Relaxed structures from a DFT study of H on S's site in free-standing monolayer 1T-PtS2

They can include metastable forms and reference structures, such as a clean host or a free molecule. Learned potentials proposed many of the starting structures, and made any amorphous part.

A slab (HPt25S49, charge -1, net moment 2 μB), relaxed in rev-vdW-DF2:
75
Lattice="17.756 0 0 -8.878 15.3771 0 0 0 18" pbc="T T F"
S 3.682 4.174 7.699
S 14.075 4.174 7.7
S 1.751 1.027 7.821
S 5.321 1.028 7.783
S 8.878 1.036 7.788
S 12.435 1.028 7.782
S 16.005 1.027 7.82
S 0 4.054 7.798
S 7.12 4.112 7.79
S 10.636 4.112 7.791
S -1.781 7.167 7.773
S 1.781 7.167 7.773
S 5.344 7.192 7.794
S 8.878 7.186 7.807
S 12.413 7.192 7.795
S -3.562 10.247 7.793
S 0 10.247 7.774
S 3.561 10.247 7.793
S 7.102 10.248 7.812
S 10.654 10.249 7.812
S -5.334 13.322 7.798
S -1.778 13.326 7.778
S 1.778 13.326 7.778
S 5.333 13.322 7.797
S 8.878 13.268 7.763
Pt 3.546 0.003 9.034
Pt 7.1 0.001 9.025
Pt 10.656 0.001 9.024
Pt 14.21 0.003 9.033
Pt -1.768 3.059 9.003
Pt 1.768 3.059 9.003
Pt 5.327 3.083 9.018
Pt 8.878 3.075 9.047
Pt 12.43 3.083 9.018
Pt 0 6.131 9.008
Pt 3.556 6.143 9.017
Pt 14.201 6.142 9.017
Pt 7.105 6.155 9.045
Pt 10.652 6.155 9.046
Pt -1.774 9.218 9.021
Pt 1.774 9.218 9.021
Pt -3.551 12.301 9.033
Pt 0 12.299 9.02
Pt 3.551 12.301 9.033
Pt 0 0.032 9.083
Pt -5.326 9.229 9.055
Pt 5.326 9.229 9.054
Pt 8.878 9.231 9.058
Pt -7.104 12.308 9.051
Pt 7.104 12.308 9.05
H 0.001 1.346 10.012
S 14.224 2.067 10.25
S -1.771 5.091 10.237
S 1.771 5.092 10.237
S 7.088 2.041 10.283
S 10.668 2.041 10.283
S 3.533 2.067 10.25
S 5.325 5.124 10.275
S 8.878 5.123 10.293
S 12.431 5.124 10.275
S -3.533 8.188 10.282
S 0 8.191 10.259
S 3.534 8.188 10.282
S 7.099 8.202 10.3
S 10.657 8.202 10.301
S -5.316 11.287 10.3
S -1.769 11.271 10.268
S 1.769 11.271 10.268
S 5.316 11.287 10.299
S 8.878 11.286 10.297
S 0 14.35 10.265
S -7.099 14.359 10.29
S -3.544 14.352 10.275
S 3.544 14.352 10.274
S 7.099 14.358 10.289

A slab (HPt64S127, charge -1, net moment 2 μB), relaxed in r2SCAN+rVV10:
192
Lattice="28.1884 0 0 -14.0942 24.4119 0 0 0 18" pbc="T T F"
S 3.657 4.142 7.664
S 24.532 4.142 7.664
S -1.77 7.114 7.738
S 1.77 7.114 7.738
S 0 10.169 7.747
S 14.094 22.311 7.739
S 1.736 1.017 7.798
S 5.285 1.017 7.76
S 8.816 1.026 7.78
S 12.335 1.027 7.793
S 15.853 1.027 7.793
S 19.373 1.026 7.78
S 22.904 1.017 7.76
S 26.453 1.017 7.798
S 0 4.021 7.766
S 7.078 4.08 7.772
S 10.582 4.078 7.807
S 14.094 4.078 7.817
S 17.607 4.078 7.807
S 21.11 4.08 7.772
S 5.312 7.138 7.769
S 8.828 7.131 7.808
S 12.339 7.129 7.832
S 15.85 7.129 7.832
S 19.361 7.131 7.808
S 22.877 7.138 7.769
S -3.538 10.172 7.769
S 3.538 10.172 7.769
S 7.062 10.177 7.806
S 10.58 10.177 7.833
S 14.094 10.176 7.844
S 17.608 10.177 7.833
S 21.127 10.177 7.806
S -5.297 13.221 7.789
S -1.767 13.221 7.761
S 1.767 13.221 7.761
S 5.297 13.221 7.789
S 8.819 13.221 7.821
S 12.336 13.221 7.841
S 15.852 13.221 7.841
S 19.37 13.221 7.821
S -7.056 16.269 7.797
S -3.53 16.272 7.772
S 0 16.273 7.76
S 3.53 16.272 7.772
S 7.056 16.269 7.797
S 10.577 16.267 7.821
S 14.094 16.266 7.83
S 17.612 16.267 7.821
S -8.815 19.317 7.793
S -5.29 19.323 7.776
S -1.764 19.327 7.765
S 1.764 19.327 7.765
S 5.29 19.323 7.776
S 8.815 19.317 7.793
S 12.332 19.31 7.805
S 15.856 19.31 7.805
S -10.575 22.368 7.779
S -7.048 22.375 7.771
S -3.524 22.382 7.772
S 0 22.384 7.773
S 3.524 22.382 7.772
S 7.048 22.375 7.771
S 10.575 22.368 7.779
Pt 3.518 0.004 9.01
Pt 7.043 0.002 9.013
Pt 10.57 0 9.028
Pt 14.094 -0.001 9.033
Pt 17.619 0 9.028
Pt 21.145 0.002 9.013
Pt 24.67 0.004 9.01
Pt 1.762 3.04 8.97
Pt 26.426 3.04 8.97
Pt 5.288 3.061 8.989
Pt 8.811 3.052 9.038
Pt 19.378 3.052 9.038
Pt 22.901 3.061 8.989
Pt 0 6.083 8.972
Pt 3.531 6.096 8.983
Pt 7.052 6.106 9.029
Pt 21.136 6.106 9.029
Pt 24.658 6.096 8.983
Pt -1.761 9.144 8.992
Pt 1.761 9.144 8.992
Pt -5.286 9.154 9.032
Pt 5.286 9.154 9.032
Pt -3.522 12.202 9.018
Pt 0 12.199 9
Pt 3.522 12.202 9.018
Pt -5.284 15.257 9.033
Pt -1.761 15.254 9.009
Pt 1.761 15.254 9.009
Pt 5.284 15.257 9.032
Pt -7.047 18.31 9.035
Pt -3.523 18.308 9.016
Pt 0 18.307 9.008
Pt 3.523 18.308 9.016
Pt 7.047 18.31 9.035
Pt -12.335 21.364 9.032
Pt -8.81 21.362 9.025
Pt -5.286 21.362 9.018
Pt -1.762 21.36 9.016
Pt 1.762 21.36 9.016
Pt 5.287 21.362 9.018
Pt 8.81 21.362 9.025
Pt 12.335 21.364 9.032
Pt 0 0.026 9.061
Pt 12.333 3.051 9.055
Pt 15.856 3.051 9.055
Pt 10.573 6.104 9.065
Pt 14.094 6.103 9.077
Pt 17.616 6.104 9.065
Pt 8.81 9.157 9.065
Pt 12.333 9.156 9.086
Pt 15.855 9.156 9.086
Pt 19.378 9.157 9.065
Pt -7.046 12.206 9.054
Pt 7.046 12.206 9.054
Pt 10.571 12.208 9.081
Pt 14.094 12.208 9.092
Pt 17.618 12.208 9.081
Pt -8.808 15.259 9.061
Pt 8.808 15.259 9.061
Pt 12.332 15.26 9.08
Pt 15.856 15.26 9.08
Pt -10.571 18.311 9.055
Pt 10.571 18.311 9.055
Pt 14.094 18.312 9.06
H 0 1.305 9.998
S 3.509 2.055 10.22
S 24.679 2.055 10.221
S -1.76 5.058 10.202
S 1.76 5.058 10.202
S 5.281 5.084 10.247
S 22.907 5.084 10.247
S 0 8.127 10.226
S -1.755 11.179 10.247
S 1.755 11.179 10.247
S 7.034 2.031 10.264
S 10.569 2.023 10.29
S 14.094 2.023 10.296
S 17.619 2.023 10.29
S 21.154 2.031 10.264
S 8.802 5.081 10.291
S 12.33 5.078 10.314
S 15.858 5.078 10.314
S 19.386 5.081 10.291
S -3.508 8.126 10.252
S 3.508 8.126 10.252
S 7.038 8.134 10.289
S 10.565 8.135 10.321
S 14.094 8.134 10.332
S 17.623 8.135 10.321
S 21.151 8.134 10.289
S -5.272 11.191 10.284
S 5.272 11.191 10.284
S 8.799 11.19 10.315
S 12.329 11.191 10.336
S 15.86 11.191 10.336
S 19.39 11.19 10.316
S -7.035 14.244 10.297
S -3.514 14.239 10.266
S 0 14.234 10.251
S 3.514 14.239 10.266
S 7.035 14.244 10.297
S 10.563 14.246 10.323
S 14.094 14.247 10.333
S 17.626 14.246 10.323
S -8.798 17.298 10.299
S -5.276 17.294 10.274
S -1.758 17.289 10.256
S 1.758 17.289 10.256
S 5.276 17.294 10.274
S 8.798 17.298 10.299
S 12.329 17.302 10.313
S 15.86 17.302 10.313
S -7.041 20.347 10.272
S -3.521 20.342 10.262
S 0 20.339 10.258
S 3.521 20.342 10.262
S 7.041 20.347 10.272
S -10.562 20.353 10.288
S 10.562 20.353 10.288
S 14.094 20.356 10.285
S -12.328 23.398 10.267
S -8.804 23.399 10.26
S -5.289 23.394 10.264
S -1.763 23.387 10.271
S 1.763 23.387 10.271
S 5.289 23.394 10.264
S 8.805 23.399 10.26
S 12.328 23.398 10.267

A slab (HPt25S49, charge -2, net moment 1 μB), relaxed in rev-vdW-DF2:
75
Lattice="17.756 0 0 -8.878 15.3771 0 0 0 18" pbc="T T F"
S 3.765 4.226 7.662
S 14.003 4.219 7.672
S 5.316 1.033 7.817
S 8.879 1.043 7.829
S 12.441 1.033 7.819
S -0.001 4.065 7.822
S 7.134 4.108 7.83
S 10.624 4.108 7.831
S -1.788 7.179 7.791
S 1.788 7.179 7.789
S 5.353 7.191 7.817
S 8.879 7.178 7.839
S 12.405 7.191 7.818
S 7.105 10.238 7.836
S 10.652 10.237 7.836
S -3.568 10.25 7.821
S 0 10.256 7.793
S 3.568 10.25 7.821
S 8.878 13.189 7.75
S -5.337 13.319 7.827
S -1.78 13.332 7.802
S 1.781 13.332 7.802
S 5.338 13.32 7.828
S 1.73 1.031 7.861
S 16.024 1.032 7.862
Pt -1.739 3.075 9.032
Pt 1.737 3.074 9.031
Pt 5.321 3.086 9.048
Pt 0 6.143 9.02
Pt 14.2 6.15 9.037
Pt 3.557 6.15 9.035
Pt -1.775 9.225 9.043
Pt 1.775 9.225 9.042
Pt 0 12.305 9.044
Pt 0 0 9.115
Pt 3.535 0.008 9.061
Pt 7.096 0.005 9.056
Pt 10.66 0.004 9.058
Pt 14.221 0.007 9.064
Pt 8.879 3.073 9.097
Pt 12.436 3.085 9.051
Pt 7.105 6.152 9.078
Pt 10.653 6.152 9.079
Pt -5.326 9.228 9.084
Pt 5.327 9.228 9.083
Pt 8.879 9.223 9.086
Pt -3.552 12.305 9.061
Pt 3.553 12.305 9.061
Pt 7.102 12.291 9.077
Pt 10.655 12.291 9.076
H 0.004 1.29 10.029
S -1.771 5.1 10.24
S 1.773 5.099 10.237
S 7.079 2.032 10.333
S 10.678 2.031 10.334
S 3.51 2.083 10.261
S 14.245 2.08 10.267
S 5.317 5.126 10.297
S 8.878 5.123 10.334
S 12.44 5.126 10.299
S -3.523 8.192 10.314
S 0.001 8.204 10.279
S 3.524 8.192 10.313
S 7.095 8.201 10.33
S 10.662 8.202 10.331
S -5.308 11.292 10.337
S -1.767 11.277 10.294
S 1.767 11.277 10.294
S 5.309 11.292 10.338
S 8.879 11.277 10.323
S -7.101 14.341 10.31
S 7.101 14.341 10.312
S -3.548 14.354 10.302
S 0 14.35 10.295
S 3.548 14.353 10.304

A slab (HPt64S127, charge -2, net moment 1 μB), relaxed in r2SCAN+rVV10:
192
Lattice="28.1884 0 0 -14.0942 24.4119 0 0 0 18" pbc="T T F"
S 3.843 4.252 7.599
S 24.509 4.149 7.735
S 5.274 1.023 7.829
S 22.907 1.019 7.847
S -0.002 4.028 7.842
S 7.091 4.084 7.836
S -1.779 7.125 7.804
S 1.775 7.127 7.793
S 22.871 7.14 7.845
S 5.33 7.155 7.823
S -3.544 10.176 7.84
S -0.003 10.178 7.81
S 3.546 10.18 7.836
S -1.771 13.225 7.829
S 1.765 13.225 7.826
S -3.534 16.273 7.84
S -0.004 16.275 7.826
S 3.528 16.274 7.838
S -5.294 19.324 7.842
S -1.768 19.327 7.831
S 1.761 19.328 7.831
S 5.288 19.324 7.843
S 14.086 22.252 7.779
S -10.582 22.366 7.849
S -7.054 22.377 7.837
S -3.528 22.383 7.839
S -0.002 22.385 7.843
S 3.523 22.383 7.844
S 7.047 22.377 7.846
S 1.701 1.027 7.9
S 8.815 1.032 7.856
S 12.334 1.027 7.867
S 15.854 1.027 7.868
S 19.374 1.027 7.861
S 26.459 1.014 7.893
S 10.588 4.077 7.881
S 14.097 4.077 7.891
S 17.61 4.077 7.885
S 21.112 4.078 7.857
S 8.839 7.135 7.871
S 12.346 7.126 7.899
S 15.854 7.124 7.904
S 19.363 7.128 7.885
S 7.07 10.185 7.87
S 10.587 10.176 7.895
S 14.099 10.171 7.907
S 17.611 10.172 7.902
S 21.125 10.177 7.878
S -5.299 13.223 7.86
S 5.298 13.225 7.856
S 8.821 13.22 7.882
S 12.339 13.216 7.899
S 15.855 13.215 7.901
S 19.371 13.219 7.888
S -7.058 16.269 7.866
S 7.055 16.269 7.862
S 10.576 16.26 7.88
S 14.095 16.255 7.887
S 17.613 16.261 7.884
S -8.818 19.315 7.86
S 8.812 19.314 7.861
S 12.327 19.294 7.864
S 15.857 19.296 7.865
S 10.57 22.364 7.855
Pt -1.752 3.058 9.039
Pt 5.288 3.072 9.043
Pt 0.008 6.094 9.029
Pt 3.544 6.11 9.023
Pt 3.503 0.015 9.079
Pt 7.034 0.008 9.079
Pt 10.566 0.001 9.1
Pt 14.093 -0.001 9.106
Pt 17.619 -0.001 9.104
Pt 21.147 0.001 9.093
Pt 24.674 0 9.094
Pt 1.71 3.045 9.065
Pt 12.332 3.049 9.13
Pt 15.858 3.048 9.131
Pt 19.379 3.05 9.121
Pt 8.813 3.054 9.114
Pt 22.907 3.058 9.079
Pt 7.056 6.11 9.087
Pt 10.576 6.104 9.133
Pt 14.096 6.101 9.149
Pt 17.618 6.102 9.142
Pt 21.139 6.104 9.111
Pt 24.661 6.1 9.056
Pt -5.286 9.156 9.107
Pt -1.76 9.15 9.06
Pt 1.764 9.151 9.052
Pt 5.292 9.162 9.099
Pt 8.814 9.158 9.128
Pt 19.38 9.155 9.138
Pt -7.046 12.206 9.125
Pt -3.523 12.205 9.09
Pt 0 12.203 9.067
Pt 3.523 12.208 9.085
Pt 7.047 12.209 9.12
Pt 10.572 12.206 9.142
Pt 17.619 12.205 9.147
Pt -8.808 15.258 9.129
Pt -5.286 15.258 9.103
Pt -1.764 15.257 9.078
Pt 1.759 15.257 9.076
Pt 5.283 15.259 9.099
Pt 8.807 15.257 9.124
Pt 12.332 15.254 9.138
Pt 15.856 15.255 9.141
Pt -10.571 18.307 9.12
Pt -7.05 18.312 9.103
Pt -3.527 18.311 9.084
Pt -0.004 18.309 9.075
Pt 3.521 18.309 9.083
Pt 7.044 18.308 9.102
Pt 10.567 18.303 9.119
Pt 14.093 18.302 9.118
Pt 12.328 21.345 9.097
Pt -8.816 21.366 9.092
Pt -5.292 21.365 9.085
Pt -1.766 21.361 9.083
Pt 1.76 21.36 9.085
Pt 5.285 21.361 9.09
Pt 8.807 21.359 9.099
Pt 15.852 21.352 9.094
Pt 14.083 24.403 9.148
Pt 12.336 9.155 9.15
Pt 15.858 9.153 9.154
Pt 14.096 12.204 9.152
H 0.009 1.243 10.083
S 1.78 5.063 10.227
S 7.028 2.027 10.34
S 3.49 2.087 10.255
S 24.689 2.054 10.302
S -1.751 5.07 10.262
S 5.281 5.094 10.29
S 22.913 5.087 10.327
S -3.504 8.132 10.324
S 0.006 8.141 10.288
S 3.505 8.137 10.318
S 7.04 8.14 10.35
S -1.754 11.187 10.317
S 1.756 11.188 10.313
S -3.515 14.243 10.337
S -0.001 14.24 10.319
S 3.512 14.246 10.333
S -5.278 17.297 10.343
S -1.761 17.293 10.325
S 1.755 17.293 10.324
S 5.272 17.295 10.341
S -7.044 20.349 10.339
S -3.524 20.344 10.329
S -0.003 20.339 10.326
S 3.517 20.341 10.332
S 7.036 20.343 10.343
S 14.091 20.341 10.344
S -12.331 23.379 10.331
S -8.81 23.402 10.323
S -5.294 23.394 10.331
S -1.764 23.384 10.342
S 1.761 23.383 10.344
S 5.286 23.389 10.341
S 8.8 23.39 10.339
S 12.317 23.366 10.343
S 10.583 2.012 10.376
S 14.096 2.019 10.372
S 17.616 2.017 10.372
S 21.154 2.025 10.35
S 8.804 5.083 10.357
S 12.332 5.077 10.387
S 15.859 5.075 10.39
S 19.387 5.079 10.373
S 10.568 8.137 10.387
S 14.096 8.134 10.401
S 17.624 8.134 10.394
S 21.152 8.137 10.366
S -5.271 11.197 10.359
S 5.271 11.213 10.361
S 8.8 11.194 10.379
S 12.33 11.19 10.398
S 15.86 11.189 10.401
S 19.389 11.191 10.386
S -7.036 14.246 10.368
S 7.034 14.249 10.363
S 10.562 14.245 10.384
S 14.094 14.243 10.393
S 17.625 14.244 10.388
S -8.797 17.296 10.368
S 8.792 17.294 10.366
S 12.326 17.293 10.374
S 15.858 17.295 10.375
S -10.562 20.348 10.355
S 10.553 20.339 10.359
